Relaxed surfaces of CoGeTe (Pbca)

Miller indices refer to the conventional cell with roughly a = 6.2 Å, b = 6.2 Å, c = 11.1 Å. A slab's termination, or an adsorbate's site, needn't be the most stable one. Unless it was free, the lattice is the bulk crystal's, which may come from another functional.

A (001) slab (8 Co, 8 Ge and 8 Te atoms), relaxed in RPBE:
24
Lattice="6.2521 0 0 0 6.2988 0 0 0 23.866" pbc="T T F"
Te 2.369 0.149 7.085
Te 0.757 3.298 7.085
Co 3.076 2.426 7.96
Co 0.05 5.576 7.96
Ge 5.249 1.437 8.291
Ge 4.129 4.586 8.291
Ge 2.068 1.693 9.896
Ge 1.058 4.843 9.896
Co 6.228 0.676 10.375
Co 3.15 3.826 10.375
Te 5.511 3.067 11.091
Te 3.867 6.217 11.091
Te 2.385 3.067 12.775
Te 0.741 6.217 12.775
Co 3.102 0.676 13.491
Co 0.024 3.826 13.491
Ge 5.194 1.693 13.97
Ge 4.184 4.843 13.97
Ge 2.123 1.437 15.575
Ge 1.003 4.586 15.575
Co 6.203 2.426 15.906
Co 3.176 5.576 15.906
Te 5.495 0.149 16.782
Te 3.883 3.298 16.782

A (001) slab with C added as an adsorbate (1 C, 8 Co, 8 Ge and 8 Te atoms, net moment 0.4 μB), relaxed in RPBE with the first 14 atoms held:
25
Lattice="6.2521 0 0 0 6.2988 0 0 0 23.866" pbc="T T F"
Te 2.369 0.149 5.835
Te 0.757 3.298 5.835
Co 3.076 2.426 6.71
Co 0.05 5.576 6.71
Ge 5.249 1.437 7.041
Ge 4.129 4.586 7.041
Ge 2.068 1.693 8.646
Ge 1.058 4.843 8.646
Co 6.228 0.676 9.125
Co 3.15 3.826 9.125
Te 5.511 3.067 9.841
Te 3.867 6.217 9.841
Te 2.385 3.067 11.525
Te 0.741 6.217 11.525
Co 3.108 0.679 12.189
Co 0.029 3.834 12.308
Ge 5.198 1.65 12.729
Ge 4.15 4.84 12.82
Ge 2.022 1.36 14.2
Ge 1.142 4.347 14.413
Co 4.007 0.269 14.683
Co 6.241 2.272 14.72
C 3.182 4.788 14.655
Te 4.029 2.98 15.783
Te 6.144 0.071 16.012

A (001) slab with C added as an adsorbate (1 C, 8 Co, 8 Ge and 8 Te atoms), relaxed in RPBE with the first 14 atoms held:
25
Lattice="6.2521 0 0 0 6.2988 0 0 0 23.866" pbc="T T F"
Te 2.369 0.149 5.835
Te 0.757 3.298 5.835
Co 3.076 2.426 6.71
Co 0.05 5.576 6.71
Ge 5.249 1.437 7.041
Ge 4.129 4.586 7.041
Ge 2.068 1.693 8.646
Ge 1.058 4.843 8.646
Co 6.228 0.676 9.125
Co 3.15 3.826 9.125
Te 5.511 3.067 9.841
Te 3.867 6.217 9.841
Te 2.385 3.067 11.525
Te 0.741 6.217 11.525
Co 3.125 0.684 12.214
Co 0.02 3.828 12.279
Ge 5.197 1.69 12.739
Ge 4.195 4.842 12.73
Ge 2.177 1.207 14.277
Ge 0.957 4.671 14.333
Co 0.139 2.397 14.683
Co 3.197 5.516 14.694
C 1.639 2.767 15.53
Te 5.412 0.168 15.601
Te 3.512 3.574 16.123

A (001) slab with C added as an adsorbate (1 C, 8 Co, 8 Ge and 8 Te atoms), relaxed in RPBE with the first 14 atoms held:
25
Lattice="6.2521 0 0 0 6.2988 0 0 0 23.866" pbc="T T F"
Te 2.369 0.149 5.835
Te 0.757 3.298 5.835
Co 3.076 2.426 6.71
Co 0.05 5.576 6.71
Ge 5.249 1.437 7.041
Ge 4.129 4.586 7.041
Ge 2.068 1.693 8.646
Ge 1.058 4.843 8.646
Co 6.228 0.676 9.125
Co 3.15 3.826 9.125
Te 5.511 3.067 9.841
Te 3.867 6.217 9.841
Te 2.385 3.067 11.525
Te 0.741 6.217 11.525
Co 0.004 3.825 12.236
Co 3.122 0.692 12.27
Ge 4.193 4.872 12.731
Ge 5.21 1.721 12.796
Ge 1.954 1.308 14.248
Ge 1.196 4.376 14.193
Co 6.249 2.51 14.728
Co 3.101 5.621 14.669
C 4.472 5.877 15.72
Te 4.309 3.668 15.967
Te 6.151 0.586 16.387

A (001) slab with C added as an adsorbate (1 C, 8 Co, 8 Ge and 8 Te atoms), relaxed in RPBE with the first 14 atoms held:
25
Lattice="6.2521 0 0 0 6.2988 0 0 0 23.866" pbc="T T F"
Te 2.369 0.149 5.835
Te 0.757 3.298 5.835
Co 3.076 2.426 6.71
Co 0.05 5.576 6.71
Ge 5.249 1.437 7.041
Ge 4.129 4.586 7.041
Ge 2.068 1.693 8.646
Ge 1.058 4.843 8.646
Co 6.228 0.676 9.125
Co 3.15 3.826 9.125
Te 5.511 3.067 9.841
Te 3.867 6.217 9.841
Te 2.385 3.067 11.525
Te 0.741 6.217 11.525
Co 3.125 0.682 12.246
Co 0.019 3.83 12.241
Ge 5.198 1.71 12.736
Ge 4.193 4.869 12.74
Ge 2.024 1.281 14.238
Ge 0.97 4.645 14.315
Co 0.029 2.48 14.662
Co 3.163 5.617 14.698
Te 5.419 0.221 15.573
C 5.148 3.206 15.655
Te 3.325 3.75 16.416

A (001) slab with C added as an adsorbate (1 C, 8 Co, 8 Ge and 8 Te atoms), relaxed in RPBE with the first 14 atoms held:
25
Lattice="6.2521 0 0 0 6.2988 0 0 0 23.866" pbc="T T F"
Te 2.369 0.149 5.835
Te 0.757 3.298 5.835
Co 3.076 2.426 6.71
Co 0.05 5.576 6.71
Ge 5.249 1.437 7.041
Ge 4.129 4.586 7.041
Ge 2.068 1.693 8.646
Ge 1.058 4.843 8.646
Co 6.228 0.676 9.125
Co 3.15 3.826 9.125
Te 5.511 3.067 9.841
Te 3.867 6.217 9.841
Te 2.385 3.067 11.525
Te 0.741 6.217 11.525
Co 0.035 3.828 12.225
Co 3.117 0.69 12.255
Ge 5.213 1.707 12.731
Ge 4.203 4.84 12.697
Ge 1.049 4.633 14.296
Ge 2.302 1.47 14.378
Co 3.227 5.574 14.643
Co 0.125 2.511 14.936
Te 5.506 0.112 15.468
Te 3.923 3.348 15.603
C 0.766 2.634 16.412

A (001) slab (8 Co, 8 Ge and 8 Te atoms), relaxed in RPBE with the first 14 atoms held:
24
Lattice="6.2521 0 0 0 6.2988 0 0 0 23.866" pbc="T T F"
Te 2.369 0.149 5.835
Te 0.757 3.298 5.835
Co 3.076 2.426 6.71
Co 0.05 5.576 6.71
Ge 5.249 1.437 7.041
Ge 4.129 4.586 7.041
Ge 2.068 1.693 8.646
Ge 1.058 4.843 8.646
Co 6.228 0.676 9.125
Co 3.15 3.826 9.125
Te 5.511 3.067 9.841
Te 3.867 6.217 9.841
Te 2.385 3.067 11.525
Te 0.741 6.217 11.525
Co 3.071 0.674 12.167
Co 6.239 3.821 12.252
Ge 5.179 1.622 12.711
Ge 4.212 4.939 12.829
Ge 2.076 1.381 14.207
Co 4.151 0.367 14.525
Ge 0.35 4.278 14.498
Co 6.2 2.062 14.744
Te 3.943 2.745 15.789
Te 5.978 6.282 16.15

A (001) slab with CH3 added as an adsorbate (1 C, 8 Co, 8 Ge, 3 H and 8 Te atoms, net moment 1 μB), relaxed in RPBE with the first 14 atoms held:
28
Lattice="6.2521 0 0 0 6.2988 0 0 0 23.866" pbc="T T F"
Te 2.369 0.149 5.835
Te 0.757 3.298 5.835
Co 3.076 2.426 6.71
Co 0.05 5.576 6.71
Ge 5.249 1.437 7.041
Ge 4.129 4.586 7.041
Ge 2.068 1.693 8.646
Ge 1.058 4.843 8.646
Co 6.228 0.676 9.125
Co 3.15 3.826 9.125
Te 5.511 3.067 9.841
Te 3.867 6.217 9.841
Te 2.385 3.067 11.525
Te 0.741 6.217 11.525
Co 3.107 0.692 12.241
Co 0.015 3.832 12.258
Ge 5.218 1.691 12.704
Ge 4.182 4.89 12.674
Ge 2.076 1.326 14.322
Ge 0.988 4.528 14.378
Co 6.234 2.365 14.692
Co 3.173 5.542 14.68
Te 3.928 3.249 15.443
Te 5.475 0.109 15.586
C 3.591 3.172 17.617
H 2.537 3.407 17.797
H 3.838 2.157 17.944
H 4.248 3.913 18.082

A (001) slab with CH3 added as an adsorbate (1 C, 8 Co, 8 Ge, 3 H and 8 Te atoms), relaxed in RPBE with the first 14 atoms held:
28
Lattice="6.2521 0 0 0 6.2988 0 0 0 23.866" pbc="T T F"
Te 2.369 0.149 5.835
Te 0.757 3.298 5.835
Co 3.076 2.426 6.71
Co 0.05 5.576 6.71
Ge 5.249 1.437 7.041
Ge 4.129 4.586 7.041
Ge 2.068 1.693 8.646
Ge 1.058 4.843 8.646
Co 6.228 0.676 9.125
Co 3.15 3.826 9.125
Te 5.511 3.067 9.841
Te 3.867 6.217 9.841
Te 2.385 3.067 11.525
Te 0.741 6.217 11.525
Co 3.099 0.687 12.233
Co 0.038 3.829 12.213
Ge 4.212 4.844 12.705
Ge 5.185 1.702 12.826
Ge 2.12 1.512 14.322
Ge 1.01 4.618 14.342
Co 3.172 5.649 14.591
Co 0.024 2.541 14.778
Te 3.883 3.371 15.424
Te 5.429 0.177 15.474
C 0.571 2.804 16.789
H 0.84 3.839 17.036
H 1.419 2.161 17.055
H 5.966 2.523 17.414
